Relaxed structures: Y2VIr3

In Y2VIr3, every Ir atom was replaced by Cu, Pt or Au. Each began in the structure of Y2VIr3, and the atoms and the lattice relaxed within its symmetry.

Y2VIr3 (R-3m), relaxed in HSE12s:
{"group": "R-3m", "cell": {"a": 5.562, "c": 11.76}, "sites": [["Ir", "9d", 0, 0.5, 0.5], ["V", "3a", 0, 0, 0], ["Y", "6c", 0, 0, 0.3722]]}

Y2VCu3 (R-3m), spin-polarized, relaxed in PBEsol:
{"group": "R-3m", "cell": {"a": 5.223, "c": 12.998}, "sites": [["Cu", "9d", 0, 0.5, 0.5], ["V", "3a", 0, 0, 0], ["Y", "6c", 0, 0, 0.3745]]}

Y2VCu3 (R-3m), spin-polarized, relaxed in HSE06:
{"group": "R-3m", "cell": {"a": 5.412, "c": 13.239}, "sites": [["Cu", "9d", 0, 0.5, 0.5], ["V", "3a", 0, 0, 0], ["Y", "6c", 0, 0, 0.3736]]}

Y2VCu3 (R-3m), spin-polarized, relaxed in HSE12s:
{"group": "R-3m", "cell": {"a": 5.422, "c": 13.435}, "sites": [["Cu", "9d", 0, 0.5, 0.5], ["V", "3a", 0, 0, 0], ["Y", "6c", 0, 0, 0.3745]]}

Y2VPt3 (R-3m), spin-polarized, relaxed in PBEsol:
{"group": "R-3m", "cell": {"a": 5.477, "c": 12.468}, "sites": [["Pt", "9d", 0, 0.5, 0.5], ["V", "3a", 0, 0, 0], ["Y", "6c", 0, 0, 0.3729]]}

Y2VPt3 (R-3m), spin-polarized, relaxed in HSE06:
{"group": "R-3m", "cell": {"a": 5.537, "c": 12.73}, "sites": [["Pt", "9d", 0, 0.5, 0.5], ["V", "3a", 0, 0, 0], ["Y", "6c", 0, 0, 0.3745]]}

Y2VPt3 (R-3m), spin-polarized, relaxed in HSE12s:
{"group": "R-3m", "cell": {"a": 5.548, "c": 12.711}, "sites": [["Pt", "9d", 0, 0.5, 0.5], ["V", "3a", 0, 0, 0], ["Y", "6c", 0, 0, 0.3743]]}

Y2VAu3 (R-3m), spin-polarized, unstable to distortion according to a learned potential, relaxed in PBEsol:
{"group": "R-3m", "cell": {"a": 5.576, "c": 13.302}, "sites": [["Au", "9d", 0, 0.5, 0.5], ["V", "3a", 0, 0, 0], ["Y", "6c", 0, 0, 0.3708]]}

Y2VAu3 (R-3m), spin-polarized, unstable to distortion according to a learned potential, relaxed in HSE06:
{"group": "R-3m", "cell": {"a": 5.684, "c": 13.519}, "sites": [["Au", "9d", 0, 0.5, 0.5], ["V", "3a", 0, 0, 0], ["Y", "6c", 0, 0, 0.3708]]}

Y2VAu3 (R-3m), spin-polarized, unstable to distortion according to a learned potential, relaxed in HSE12s:
{"group": "R-3m", "cell": {"a": 5.693, "c": 13.584}, "sites": [["Au", "9d", 0, 0.5, 0.5], ["V", "3a", 0, 0, 0], ["Y", "6c", 0, 0, 0.3712]]}

Y2VCu3 (R-3m), held on the lattice of Y2VIr3, spin-polarized, relaxed in r2SCAN:
{"group": "R-3m", "cell": {"a": 5.556, "c": 11.932}, "sites": [["Cu", "9d", 0, 0.5, 0.5], ["V", "3a", 0, 0, 0], ["Y", "6c", 0, 0, 0.3692]]}

Y2VCu3 (R-3m), held on the lattice of Y2VIr3, spin-polarized, relaxed in PBEsol:
{"group": "R-3m", "cell": {"a": 5.494, "c": 11.937}, "sites": [["Cu", "9d", 0, 0.5, 0.5], ["V", "3a", 0, 0, 0], ["Y", "6c", 0, 0, 0.3694]]}

Y2VCu3 (R-3m), held on the lattice of Y2VIr3, spin-polarized, relaxed in HSE06:
{"group": "R-3m", "cell": {"a": 5.559, "c": 11.812}, "sites": [["Cu", "9d", 0, 0.5, 0.5], ["V", "3a", 0, 0, 0], ["Y", "6c", 0, 0, 0.3688]]}

Y2VCu3 (R-3m), held on the lattice of Y2VIr3, spin-polarized, relaxed in HSE12s:
{"group": "R-3m", "cell": {"a": 5.562, "c": 11.76}, "sites": [["Cu", "9d", 0, 0.5, 0.5], ["V", "3a", 0, 0, 0], ["Y", "6c", 0, 0, 0.3689]]}
